Relaxed structures from a DFT study of these cases:
- Mo(C6H6)2 adsorbed on a full inhibitor layer of acetic acid (bound by AcOH → C2H3O* + O* + ½ H2; 3.9 per nm²) on bare Mo(110)
- the reaction Mo(C6H6)2 → C12H11Mo* + H* (by C-H scission) at a full inhibitor layer of acetic acid (bound by AcOH → C2H3O* + O* + ½ H2; 3.9 per nm²) on bare Mo(110)
- Mo(C6H6)2 adsorbed on a full inhibitor layer of acetic acid (bound by AcOH → C2H3O* + O* + ½ H2; 3.9 per nm²), less one molecule per cell, on bare Mo(110)
- the reaction Mo(C6H6)2 → C12H11Mo* + H* (by C-H scission) at a full inhibitor layer of acetic acid (bound by AcOH → C2H3O* + O* + ½ H2; 3.9 per nm²), less one molecule per cell, on bare Mo(110)

They can include metastable forms and reference structures, such as a clean host or a free molecule. Learned potentials proposed many of the starting structures, and made any amorphous part.

A slab (C24H30Mo89O12, net moment 1.1 μB), relaxed in r2SCAN+rVV10 with the first 44 atoms held:
155
Lattice="12.9631 0 0 -6.1003 11.8623 0 0 0 27.5" pbc="T T F"
Mo 6.482 0 6
Mo 9.15 0.539 6
Mo 11.819 1.078 6
Mo 1.525 1.618 6
Mo 4.194 2.157 6
Mo 6.863 2.696 6
Mo 9.532 3.235 6
Mo -0.762 3.774 6
Mo 1.906 4.314 6
Mo 4.575 4.853 6
Mo 7.244 5.392 6
Mo -3.05 5.931 6
Mo -0.381 6.47 6
Mo 2.288 7.01 6
Mo 4.957 7.549 6
Mo 7.625 8.088 6
Mo -2.669 8.627 6
Mo 0 9.166 6
Mo 2.669 9.706 6
Mo 5.338 10.245 6
Mo -4.957 10.784 6
Mo -2.288 11.323 6
Mo 0 0 8.223
Mo 2.669 0.539 8.223
Mo 5.338 1.078 8.223
Mo 8.007 1.618 8.223
Mo 10.676 2.157 8.223
Mo 0.381 2.696 8.223
Mo 3.05 3.235 8.223
Mo 5.719 3.774 8.223
Mo 8.388 4.314 8.223
Mo -1.906 4.853 8.223
Mo 0.763 5.392 8.223
Mo 3.431 5.931 8.223
Mo 6.1 6.47 8.223
Mo 8.769 7.01 8.223
Mo -1.525 7.549 8.223
Mo 1.144 8.088 8.223
Mo 3.813 8.627 8.223
Mo 6.482 9.166 8.223
Mo -3.813 9.706 8.223
Mo -1.144 10.245 8.223
Mo 1.525 10.784 8.223
Mo 4.194 11.323 8.223
Mo 11.812 1.054 10.418
Mo 1.544 1.616 10.425
Mo -0.771 3.729 10.418
Mo 1.891 4.311 10.414
Mo 4.594 4.847 10.418
Mo 9.881 5.921 10.434
Mo 2.308 7.002 10.424
Mo 0.021 9.161 10.404
Mo -4.909 10.771 10.408
Mo 9.138 0.56 10.524
Mo 4.19 2.165 10.479
Mo 6.868 2.692 10.531
Mo 9.507 3.238 10.478
Mo 7.253 5.406 10.474
Mo -0.379 6.469 10.452
Mo 4.968 7.549 10.501
Mo 7.621 8.099 10.459
Mo -2.644 8.634 10.487
Mo 2.685 9.729 10.475
Mo 5.327 10.256 10.456
Mo -2.279 11.349 10.514
Mo 0.399 11.856 10.487
Mo 0.018 0.099 12.509
Mo 0.775 5.383 12.536
Mo 10.636 2.102 12.629
Mo 0.317 2.749 12.602
Mo 3.092 3.264 12.571
Mo 5.704 3.83 12.64
Mo 3.365 5.906 12.635
Mo -1.615 7.541 12.57
Mo 1.189 8.088 12.613
Mo 3.827 8.637 12.63
Mo 2.667 0.593 12.71
Mo -1.863 4.852 12.662
Mo 6.023 6.457 12.654
Mo 8.841 7.042 12.704
Mo 6.468 9.365 12.665
Mo -3.967 9.768 12.702
Mo 1.457 10.662 12.731
Mo 5.49 1.115 12.8
Mo 8.43 4.317 12.753
Mo -1.174 10.305 12.787
Mo 4.16 11.349 12.801
Mo 7.873 1.554 13.307
H 7.209 3.264 13.759
O 10.047 3.542 13.822
O -0.277 4.287 13.817
O 1.796 6.534 13.827
O 4.466 7.081 13.81
O 4.898 9.768 13.898
O 7 7.729 14.042
O -0.523 8.532 14.045
C 12.264 1.199 14.152
O 3.142 2.046 14.247
C 4.486 2.465 14.181
C -2.638 6.139 14.197
C 8.079 8.578 14.234
O 2.609 11.637 14.153
O 8.957 5.781 14.312
C 0.468 9.491 14.263
O -3.623 11.09 14.325
O 10.926 0.864 14.397
C -2.258 11.142 14.375
H 0.868 2.484 14.944
C -0.023 1.938 15.28
H 5.727 3.858 15.325
C 4.843 3.221 15.437
C 8.047 1.948 15.53
C -2.005 6.334 15.545
H -0.931 6.495 15.455
H 8.92 3.923 15.646
H 4.002 3.852 15.739
C 8.339 8.728 15.703
C 0.83 9.452 15.708
H -0.698 2.652 15.757
C -1.874 11.554 15.765
H -0.839 11.851 15.848
H 7.006 0.092 15.86
H -3.675 9.219 15.898
H 1.651 10.129 15.918
H 0.373 1.232 16.014
H 1.15 8.432 15.952
Mo 9.706 0.164 16.119
H 3.583 0.51 16.098
H -2.165 5.418 16.125
H -2.442 7.171 16.096
H 5.07 2.522 16.249
C 8.345 3.181 16.178
H 8.328 7.738 16.167
H 7.542 9.32 16.163
H 5.088 9.403 16.186
C 7.339 1.01 16.323
H -0.024 9.696 16.345
H -2.055 10.706 16.438
H 6.512 11.398 16.416
C 4.771 10.221 16.816
C 5.58 11.363 16.963
H 2.873 9.305 17.333
C 7.89 3.483 17.446
C 3.484 10.189 17.426
C 6.816 1.344 17.593
C 11.206 0.656 17.658
H 11.805 1.55 17.728
H 8.13 4.445 17.884
H 6.185 0.63 18.114
C 7.094 2.567 18.154
C 3.038 11.283 18.197
C 9.919 0.608 18.267
H 2.053 11.257 18.638
H 9.514 1.494 18.736
H 6.69 2.83 19.126

A slab (C22H27Mo89O10), relaxed in r2SCAN+rVV10 with the first 44 atoms held:
148
Lattice="12.9631 0 0 -6.1003 11.8623 0 0 0 27.5" pbc="T T F"
Mo 6.482 0 6
Mo 9.15 0.539 6
Mo 11.819 1.078 6
Mo 1.525 1.618 6
Mo 4.194 2.157 6
Mo 6.863 2.696 6
Mo 9.532 3.235 6
Mo -0.762 3.774 6
Mo 1.906 4.314 6
Mo 4.575 4.853 6
Mo 7.244 5.392 6
Mo -3.05 5.931 6
Mo -0.381 6.47 6
Mo 2.288 7.01 6
Mo 4.957 7.549 6
Mo 7.625 8.088 6
Mo -2.669 8.627 6
Mo 0 9.166 6
Mo 2.669 9.706 6
Mo 5.338 10.245 6
Mo -4.957 10.784 6
Mo -2.288 11.323 6
Mo 0 0 8.223
Mo 2.669 0.539 8.223
Mo 5.338 1.078 8.223
Mo 8.007 1.618 8.223
Mo 10.676 2.157 8.223
Mo 0.381 2.696 8.223
Mo 3.05 3.235 8.223
Mo 5.719 3.774 8.223
Mo 8.388 4.314 8.223
Mo -1.906 4.853 8.223
Mo 0.763 5.392 8.223
Mo 3.431 5.931 8.223
Mo 6.1 6.47 8.223
Mo 8.769 7.01 8.223
Mo -1.525 7.549 8.223
Mo 1.144 8.088 8.223
Mo 3.813 8.627 8.223
Mo 6.482 9.166 8.223
Mo -3.813 9.706 8.223
Mo -1.144 10.245 8.223
Mo 1.525 10.784 8.223
Mo 4.194 11.323 8.223
Mo 6.855 2.705 10.444
Mo 1.895 4.316 10.432
Mo 4.621 4.851 10.43
Mo 2.346 7.013 10.436
Mo 0.024 9.141 10.396
Mo 5.313 10.278 10.38
Mo -4.926 10.782 10.445
Mo 0.389 11.842 10.392
Mo 9.142 0.552 10.495
Mo 11.828 1.079 10.47
Mo 1.528 1.623 10.462
Mo 4.175 2.156 10.461
Mo 9.52 3.258 10.503
Mo -0.757 3.775 10.469
Mo 7.26 5.422 10.466
Mo -3.05 5.945 10.486
Mo -0.379 6.492 10.502
Mo 4.972 7.555 10.487
Mo 7.619 8.082 10.458
Mo -2.669 8.628 10.502
Mo 2.675 9.697 10.457
Mo -2.294 11.33 10.489
Mo 0.8 5.395 12.547
Mo 12.913 0.069 12.586
Mo 5.401 1.112 12.621
Mo 3.102 3.26 12.61
Mo 5.727 3.801 12.602
Mo 3.449 5.885 12.59
Mo 6.534 9.251 12.581
Mo -1.205 10.294 12.601
Mo 1.444 10.741 12.618
Mo 2.644 0.588 12.741
Mo 7.926 1.575 12.689
Mo 10.656 2.25 12.676
Mo 0.266 2.768 12.714
Mo 8.401 4.25 12.656
Mo -1.824 4.913 12.708
Mo 1.13 8.14 12.736
Mo 3.948 8.71 12.657
Mo -3.934 9.762 12.668
Mo 4.152 11.275 12.678
Mo 6.079 6.437 12.755
Mo 8.762 7.062 12.775
Mo -1.48 7.581 12.77
O 8.694 0.036 13.807
O 9.064 2.746 13.871
O -0.235 4.35 13.915
O 1.947 6.443 13.854
O 4.406 7.127 13.958
O 11.393 0.575 14.117
C 4.615 2.349 14.143
O 9.575 5.388 14.071
C -0.565 1.525 14.229
O 3.248 2.033 14.292
C -2.636 6.577 14.304
C 7.33 8.455 14.325
O -3.548 11.024 14.34
C -2.185 11.012 14.304
O 7.333 7.074 14.363
H 0.487 10.481 14.353
C 1.039 9.495 14.601
C 0.086 8.364 14.733
H -0.971 8.672 14.849
H 5.929 3.727 15.217
Mo 2.819 7.611 15.272
C 5.246 2.883 15.407
H 3.724 5.16 15.433
H 2.712 10.538 15.535
C 2.06 9.681 15.643
H 7.517 10.138 15.649
C -0.16 1.757 15.652
H 0.71 2.412 15.699
H 0.229 6.378 15.715
C 0.605 7.395 15.747
C 7.566 9.053 15.684
C -1.647 11.334 15.677
H -0.58 11.549 15.688
C -2.595 6.758 15.796
H 5.854 2.109 15.886
H 3.906 0.323 16.092
H 0.088 0.805 16.133
H 4.482 3.22 16.111
H 5.292 7.002 16.097
H -2.186 7.722 16.095
H -4.432 8.76 16.107
H -0.985 2.222 16.203
H 9.352 6.661 16.191
H -1.99 5.967 16.251
H -1.833 10.473 16.331
C 3.538 5.711 16.352
H 6.784 8.681 16.357
C 4.411 6.81 16.702
C 1.25 7.81 16.932
C 1.998 9 16.882
H 2.235 4.158 17.105
C 2.808 5.041 17.371
H 2.617 9.301 17.717
H 1.301 7.17 17.802
C 4.43 7.215 18.073
H 5.104 8.013 18.366
C 2.857 5.472 18.669
C 3.665 6.589 19.018
H 2.303 4.948 19.44
H 3.713 6.91 20.052

A slab (C10H15Mo88O10), relaxed in r2SCAN+rVV10 with the first 44 atoms held:
123
Lattice="12.9631 0 0 -6.1003 11.8623 0 0 0 25" pbc="T T F"
Mo 6.482 0 6
Mo 9.15 0.539 6
Mo 11.819 1.078 6
Mo 1.525 1.618 6
Mo 4.194 2.157 6
Mo 6.863 2.696 6
Mo 9.532 3.235 6
Mo -0.762 3.774 6
Mo 1.906 4.314 6
Mo 4.575 4.853 6
Mo 7.244 5.392 6
Mo -3.05 5.931 6
Mo -0.381 6.47 6
Mo 2.288 7.01 6
Mo 4.957 7.549 6
Mo 7.625 8.088 6
Mo -2.669 8.627 6
Mo 0 9.166 6
Mo 2.669 9.706 6
Mo 5.338 10.245 6
Mo -4.957 10.784 6
Mo -2.288 11.323 6
Mo 0 0 8.223
Mo 2.669 0.539 8.223
Mo 5.338 1.078 8.223
Mo 8.007 1.618 8.223
Mo 10.676 2.157 8.223
Mo 0.381 2.696 8.223
Mo 3.05 3.235 8.223
Mo 5.719 3.774 8.223
Mo 8.388 4.314 8.223
Mo -1.906 4.853 8.223
Mo 0.763 5.392 8.223
Mo 3.431 5.931 8.223
Mo 6.1 6.47 8.223
Mo 8.769 7.01 8.223
Mo -1.525 7.549 8.223
Mo 1.144 8.088 8.223
Mo 3.813 8.627 8.223
Mo 6.482 9.166 8.223
Mo -3.813 9.706 8.223
Mo -1.144 10.245 8.223
Mo 1.525 10.784 8.223
Mo 4.194 11.323 8.223
Mo -0.412 6.469 10.45
Mo 2.312 7.019 10.447
Mo 0.024 9.137 10.386
Mo 2.682 9.722 10.434
Mo 5.309 10.274 10.396
Mo -4.922 10.78 10.449
Mo 0.389 11.821 10.419
Mo 9.148 0.56 10.496
Mo 11.837 1.072 10.463
Mo 1.535 1.623 10.485
Mo 4.176 2.141 10.455
Mo 6.843 2.708 10.462
Mo 9.523 3.257 10.501
Mo -0.751 3.776 10.476
Mo 1.885 4.329 10.457
Mo 4.58 4.856 10.48
Mo 7.254 5.416 10.462
Mo 9.906 5.933 10.463
Mo 4.976 7.579 10.465
Mo 7.619 8.077 10.465
Mo -2.663 8.631 10.49
Mo -2.289 11.326 10.487
Mo 1.145 8.106 12.52
Mo 12.922 0.035 12.577
Mo 5.374 1.099 12.638
Mo 5.755 3.795 12.594
Mo 3.466 5.959 12.621
Mo -1.482 7.589 12.624
Mo 6.538 9.236 12.587
Mo -1.156 10.264 12.642
Mo 1.454 10.715 12.572
Mo 7.925 1.542 12.696
Mo 10.649 2.209 12.668
Mo 0.172 2.751 12.739
Mo 3.022 3.248 12.651
Mo 8.421 4.239 12.67
Mo -1.803 4.921 12.698
Mo 0.857 5.455 12.671
Mo 6.135 6.403 12.749
Mo 3.876 8.638 12.65
Mo -3.91 9.732 12.683
Mo 4.152 11.259 12.683
Mo 2.66 0.58 12.752
Mo 8.804 7.033 12.757
O 4.542 7.153 13.849
O 2.563 11.834 13.809
O 9.069 2.722 13.87
O -0.251 4.35 13.926
O 2.419 4.822 13.859
O 11.402 0.521 14.143
C 4.568 2.368 14.146
O 9.616 5.382 14.133
C -0.577 1.479 14.24
C -2.519 6.515 14.207
O 3.247 1.956 14.321
O 7.379 7.081 14.325
C 7.399 8.464 14.317
C -2.19 10.87 14.336
O -3.539 11.014 14.356
H 5.956 3.786 15.055
C 5.094 3.149 15.325
C -0.105 1.697 15.643
C -2.094 6.799 15.614
H 0.752 2.371 15.666
H 4.313 3.786 15.748
H -1.518 7.727 15.661
C 7.64 9.002 15.697
H 7.645 10.089 15.707
H -0.504 11.01 15.683
C -1.591 11.077 15.699
H -1.465 5.983 15.984
H 4.2 0.189 16.092
H 0.183 0.742 16.096
H 5.472 2.464 16.093
H -4.379 8.642 16.118
H -0.914 2.134 16.236
H -2.97 6.884 16.265
H 6.83 8.636 16.336
H -1.99 10.31 16.373

A slab (C22H27Mo89O10), relaxed in r2SCAN+rVV10 with the first 44 atoms held:
148
Lattice="12.9631 0 0 -6.1003 11.8623 0 0 0 27.5" pbc="T T F"
Mo 6.482 0 6
Mo 9.15 0.539 6
Mo 11.819 1.078 6
Mo 1.525 1.618 6
Mo 4.194 2.157 6
Mo 6.863 2.696 6
Mo 9.532 3.235 6
Mo -0.762 3.774 6
Mo 1.906 4.314 6
Mo 4.575 4.853 6
Mo 7.244 5.392 6
Mo -3.05 5.931 6
Mo -0.381 6.47 6
Mo 2.288 7.01 6
Mo 4.957 7.549 6
Mo 7.625 8.088 6
Mo -2.669 8.627 6
Mo 0 9.166 6
Mo 2.669 9.706 6
Mo 5.338 10.245 6
Mo -4.957 10.784 6
Mo -2.288 11.323 6
Mo 0 0 8.223
Mo 2.669 0.539 8.223
Mo 5.338 1.078 8.223
Mo 8.007 1.618 8.223
Mo 10.676 2.157 8.223
Mo 0.381 2.696 8.223
Mo 3.05 3.235 8.223
Mo 5.719 3.774 8.223
Mo 8.388 4.314 8.223
Mo -1.906 4.853 8.223
Mo 0.763 5.392 8.223
Mo 3.431 5.931 8.223
Mo 6.1 6.47 8.223
Mo 8.769 7.01 8.223
Mo -1.525 7.549 8.223
Mo 1.144 8.088 8.223
Mo 3.813 8.627 8.223
Mo 6.482 9.166 8.223
Mo -3.813 9.706 8.223
Mo -1.144 10.245 8.223
Mo 1.525 10.784 8.223
Mo 4.194 11.323 8.223
Mo 6.859 2.708 10.44
Mo 1.898 4.313 10.431
Mo 4.623 4.854 10.43
Mo 2.342 7.012 10.427
Mo 0.02 9.157 10.412
Mo 5.31 10.275 10.38
Mo -4.931 10.776 10.438
Mo 0.398 11.842 10.392
Mo 9.147 0.554 10.49
Mo 11.831 1.077 10.47
Mo 1.53 1.615 10.463
Mo 4.173 2.162 10.46
Mo 9.525 3.258 10.502
Mo -0.755 3.774 10.467
Mo 7.26 5.423 10.467
Mo -3.049 5.944 10.484
Mo -0.382 6.492 10.492
Mo 4.97 7.558 10.49
Mo 7.618 8.082 10.462
Mo -2.673 8.624 10.5
Mo 2.677 9.698 10.455
Mo -2.287 11.324 10.51
Mo 0.797 5.389 12.532
Mo 12.914 0.059 12.58
Mo 5.441 1.147 12.625
Mo 3.124 3.253 12.61
Mo 5.732 3.815 12.602
Mo 3.442 5.886 12.599
Mo 6.515 9.249 12.574
Mo -1.237 10.304 12.638
Mo 2.641 0.569 12.723
Mo 7.944 1.586 12.688
Mo 10.663 2.262 12.67
Mo 0.27 2.764 12.714
Mo 8.411 4.26 12.657
Mo -1.818 4.922 12.709
Mo 1.171 8.082 12.689
Mo 3.935 8.716 12.678
Mo -3.941 9.743 12.686
Mo 1.456 10.698 12.675
Mo 4.131 11.29 12.681
Mo 6.071 6.439 12.765
Mo 8.756 7.065 12.777
Mo -1.458 7.577 12.756
H -0.022 11.472 13.62
O 8.704 0.068 13.829
O 9.079 2.76 13.871
O -0.229 4.347 13.913
O 1.94 6.446 13.852
O 4.391 7.133 13.968
O 11.411 0.564 14.117
O 9.587 5.402 14.076
C -0.564 1.527 14.224
C 4.622 2.335 14.167
O 3.263 1.982 14.271
C -2.633 6.603 14.292
C 7.319 8.454 14.322
C -2.364 10.894 14.316
O 7.331 7.07 14.363
O -3.707 11.032 14.355
C 1.218 9.412 14.47
C 0.148 8.389 14.679
H -0.888 8.782 14.761
H 5.947 3.624 15.316
Mo 2.797 7.685 15.261
C 5.198 2.836 15.468
H 3.676 5.21 15.475
H 2.748 10.606 15.476
C -0.156 1.769 15.645
C 2.083 9.76 15.582
H 0.739 2.39 15.687
C 7.522 9.046 15.69
H 7.43 10.129 15.667
C -1.772 11.125 15.684
H -0.684 11.111 15.687
H 0.22 6.431 15.768
C -2.581 6.813 15.778
C 0.597 7.449 15.754
H 5.713 2.019 15.985
H -2.157 7.78 16.046
H 3.962 0.215 16.08
H 0.052 0.816 16.144
H 4.413 3.225 16.12
H 5.268 7.05 16.094
H -4.467 8.787 16.117
H -0.965 2.276 16.182
H -1.979 6.027 16.248
H 9.369 6.736 16.184
C 3.52 5.77 16.395
H 6.752 8.636 16.353
H -2.136 10.334 16.351
C 4.405 6.855 16.722
C 1.97 9.12 16.841
C 1.222 7.931 16.922
H 2.169 4.274 17.173
C 2.768 5.144 17.421
H 2.549 9.463 17.689
H 1.269 7.329 17.818
C 4.427 7.303 18.074
H 5.11 8.1 18.346
C 2.821 5.607 18.712
C 3.648 6.713 19.035
H 2.251 5.117 19.492
H 3.694 7.064 20.059

A slab (C22H27Mo89O10), relaxed in r2SCAN+rVV10 with the first 44 atoms held:
148
Lattice="12.9631 0 0 -6.1003 11.8623 0 0 0 27.5" pbc="T T F"
Mo 6.482 0 6
Mo 9.15 0.539 6
Mo 11.819 1.078 6
Mo 1.525 1.618 6
Mo 4.194 2.157 6
Mo 6.863 2.696 6
Mo 9.532 3.235 6
Mo -0.762 3.774 6
Mo 1.906 4.314 6
Mo 4.575 4.853 6
Mo 7.244 5.392 6
Mo -3.05 5.931 6
Mo -0.381 6.47 6
Mo 2.288 7.01 6
Mo 4.957 7.549 6
Mo 7.625 8.088 6
Mo -2.669 8.627 6
Mo 0 9.166 6
Mo 2.669 9.706 6
Mo 5.338 10.245 6
Mo -4.957 10.784 6
Mo -2.288 11.323 6
Mo 0 0 8.223
Mo 2.669 0.539 8.223
Mo 5.338 1.078 8.223
Mo 8.007 1.618 8.223
Mo 10.676 2.157 8.223
Mo 0.381 2.696 8.223
Mo 3.05 3.235 8.223
Mo 5.719 3.774 8.223
Mo 8.388 4.314 8.223
Mo -1.906 4.853 8.223
Mo 0.763 5.392 8.223
Mo 3.431 5.931 8.223
Mo 6.1 6.47 8.223
Mo 8.769 7.01 8.223
Mo -1.525 7.549 8.223
Mo 1.144 8.088 8.223
Mo 3.813 8.627 8.223
Mo 6.482 9.166 8.223
Mo -3.813 9.706 8.223
Mo -1.144 10.245 8.223
Mo 1.525 10.784 8.223
Mo 4.194 11.323 8.223
Mo 4.178 2.141 10.442
Mo 6.853 2.707 10.442
Mo 2.336 7.011 10.43
Mo 0 9.145 10.397
Mo 2.67 9.702 10.436
Mo 5.307 10.275 10.381
Mo -4.932 10.778 10.437
Mo 0.395 11.829 10.395
Mo 9.144 0.553 10.489
Mo 11.833 1.074 10.464
Mo 1.537 1.628 10.492
Mo 9.525 3.259 10.498
Mo -0.744 3.793 10.486
Mo 1.891 4.32 10.46
Mo 4.6 4.847 10.461
Mo 7.255 5.424 10.47
Mo -3.052 5.943 10.477
Mo -0.397 6.489 10.473
Mo 4.983 7.571 10.457
Mo 7.615 8.081 10.457
Mo -2.685 8.618 10.497
Mo -2.295 11.319 10.505
Mo 3.454 5.941 12.549
Mo 12.911 0.033 12.573
Mo 5.411 1.13 12.604
Mo 5.731 3.787 12.579
Mo 1.163 8.089 12.648
Mo 6.51 9.228 12.566
Mo -1.251 10.302 12.628
Mo 1.473 10.683 12.648
Mo 2.647 0.581 12.739
Mo 7.94 1.575 12.68
Mo 10.653 2.239 12.66
Mo 0.182 2.734 12.74
Mo 3.074 3.245 12.684
Mo 8.412 4.244 12.655
Mo -1.793 4.92 12.73
Mo 0.864 5.41 12.668
Mo -1.442 7.542 12.742
Mo 3.893 8.677 12.658
Mo -3.942 9.722 12.683
Mo 4.125 11.283 12.678
Mo 6.105 6.415 12.762
Mo 8.775 7.05 12.769
H -0.026 11.45 13.603
O 8.68 0.038 13.83
O 9.075 2.741 13.87
O 2.428 4.767 13.864
O -0.244 4.325 13.951
O 4.391 7.129 13.999
O 11.416 0.475 14.148
O 9.594 5.373 14.072
C -0.599 1.471 14.237
C 4.607 2.284 14.178
O 3.263 1.914 14.321
C -2.646 6.585 14.294
C 7.318 8.443 14.315
C -2.38 10.848 14.314
O 7.344 7.059 14.357
C 1.175 9.262 14.428
O -3.718 11.018 14.352
C 0.064 8.244 14.564
H -0.957 8.674 14.703
Mo 2.71 7.634 14.999
H 5.964 3.566 15.304
C 5.216 2.779 15.466
H 3.919 5.298 15.457
H 0.11 6.201 15.489
C 0.531 7.201 15.514
C -0.139 1.701 15.645
C 1.999 9.62 15.563
H 2.589 10.526 15.551
H 0.701 2.397 15.668
C 7.539 9.041 15.679
H 7.367 10.115 15.666
C -1.78 11.042 15.684
H -0.693 11.008 15.68
C -2.608 6.791 15.782
H 5.743 1.955 15.963
H 3.973 0.132 16.097
H 0.176 0.754 16.096
H 4.447 3.159 16.14
H -2.172 7.75 16.057
H -4.414 8.859 16.057
H -0.961 2.117 16.237
H 9.335 6.731 16.172
H 5.205 7.292 16.215
H -2.027 5.996 16.259
H -2.154 10.246 16.34
H 6.841 8.573 16.381
C 3.772 5.7 16.451
C 1.174 7.624 16.705
C 1.883 8.838 16.745
C 4.498 6.818 16.884
H 2.433 4.114 17.007
C 2.984 4.979 17.359
H 1.288 6.937 17.532
H 2.457 9.095 17.625
C 4.407 7.219 18.224
H 4.972 8.079 18.565
C 2.919 5.371 18.682
C 3.627 6.502 19.113
H 2.321 4.808 19.389
H 3.573 6.806 20.152

A slab (C22H27Mo89O10), relaxed in r2SCAN+rVV10 with the first 44 atoms held:
148
Lattice="12.9631 0 0 -6.1003 11.8623 0 0 0 27.5" pbc="T T F"
Mo 6.482 0 6
Mo 9.15 0.539 6
Mo 11.819 1.078 6
Mo 1.525 1.618 6
Mo 4.194 2.157 6
Mo 6.863 2.696 6
Mo 9.532 3.235 6
Mo -0.762 3.774 6
Mo 1.906 4.314 6
Mo 4.575 4.853 6
Mo 7.244 5.392 6
Mo -3.05 5.931 6
Mo -0.381 6.47 6
Mo 2.288 7.01 6
Mo 4.957 7.549 6
Mo 7.625 8.088 6
Mo -2.669 8.627 6
Mo 0 9.166 6
Mo 2.669 9.706 6
Mo 5.338 10.245 6
Mo -4.957 10.784 6
Mo -2.288 11.323 6
Mo 0 0 8.223
Mo 2.669 0.539 8.223
Mo 5.338 1.078 8.223
Mo 8.007 1.618 8.223
Mo 10.676 2.157 8.223
Mo 0.381 2.696 8.223
Mo 3.05 3.235 8.223
Mo 5.719 3.774 8.223
Mo 8.388 4.314 8.223
Mo -1.906 4.853 8.223
Mo 0.763 5.392 8.223
Mo 3.431 5.931 8.223
Mo 6.1 6.47 8.223
Mo 8.769 7.01 8.223
Mo -1.525 7.549 8.223
Mo 1.144 8.088 8.223
Mo 3.813 8.627 8.223
Mo 6.482 9.166 8.223
Mo -3.813 9.706 8.223
Mo -1.144 10.245 8.223
Mo 1.525 10.784 8.223
Mo 4.194 11.323 8.223
Mo 1.892 4.321 10.438
Mo 9.901 5.912 10.42
Mo 2.311 7.024 10.444
Mo 0.021 9.157 10.362
Mo 5.344 10.265 10.428
Mo 0.389 11.826 10.418
Mo 9.161 0.556 10.499
Mo 11.837 1.066 10.472
Mo 1.535 1.621 10.468
Mo 4.175 2.164 10.472
Mo 6.855 2.711 10.468
Mo 9.52 3.249 10.513
Mo -0.755 3.746 10.455
Mo 4.605 4.858 10.457
Mo 7.264 5.414 10.472
Mo -0.389 6.464 10.459
Mo 4.975 7.552 10.491
Mo 7.612 8.102 10.49
Mo -2.654 8.627 10.484
Mo 2.679 9.712 10.452
Mo -4.91 10.786 10.458
Mo -2.281 11.34 10.484
Mo 12.924 0.058 12.596
Mo 3.086 3.271 12.624
Mo 5.722 3.821 12.6
Mo 0.762 5.425 12.558
Mo -1.507 7.624 12.595
Mo 1.132 8.086 12.618
Mo 3.914 8.715 12.599
Mo -1.118 10.261 12.646
Mo 1.453 10.707 12.57
Mo 5.396 1.084 12.656
Mo 7.928 1.555 12.695
Mo 10.629 2.23 12.687
Mo 0.239 2.78 12.7
Mo 8.376 4.304 12.718
Mo -1.845 4.895 12.665
Mo 3.375 5.902 12.674
Mo 8.883 6.995 12.73
Mo 6.6 9.226 12.661
Mo -3.901 9.777 12.683
Mo 4.164 11.263 12.702
Mo 2.644 0.59 12.754
Mo 6.041 6.492 12.762
O 1.82 6.621 13.817
O 4.414 7.167 13.812
O 2.56 11.839 13.811
O 9.054 2.746 13.881
O -0.256 4.363 13.91
O 11.414 0.569 14.137
C -0.547 1.521 14.231
C 4.596 2.358 14.15
O 9.545 5.436 14.207
C -2.426 6.422 14.183
C 8.032 8.259 14.236
O 3.23 2.045 14.306
O 6.672 7.917 14.261
C -2.072 11.013 14.332
O -3.439 11.056 14.352
H 6.112 3.525 15.174
C 5.18 2.984 15.392
H 2.208 4.652 15.537
C -1.829 6.65 15.54
H -1.206 7.55 15.543
C -0.108 1.75 15.643
C 8.455 8.625 15.632
H 0.76 2.409 15.674
H -3.457 8.896 15.684
C -1.509 11.299 15.696
H -0.426 11.409 15.676
H -1.194 5.796 15.798
H 5.572 5.931 15.786
H 4.475 3.678 15.859
H 1.325 6.904 16.045
H 7.857 9.462 16.005
H 4.125 0.335 16.115
H 0.155 0.795 16.112
H 5.447 2.205 16.118
H 4.546 8.148 16.13
H -0.918 2.213 16.216
H -2.609 6.754 16.297
H 8.27 7.765 16.288
H -1.767 10.463 16.357
C 2.033 4.934 16.57
C 5.377 6.269 16.797
C 1.513 6.219 16.861
C 4.791 7.542 16.994
H 2.751 3.06 17.395
C 2.338 4.036 17.622
H 6.108 4.46 17.748
C 5.678 5.442 17.906
Mo 3.461 5.988 18.012
C 1.284 6.601 18.206
C 4.503 7.989 18.307
H 0.903 7.59 18.43
H 4.029 8.951 18.458
C 2.116 4.42 18.969
C 5.391 5.888 19.22
C 1.585 5.702 19.261
C 4.803 7.163 19.42
H 2.36 3.739 19.775
H 5.6 5.248 20.069
H 1.425 6 20.289
H 4.56 7.495 20.422
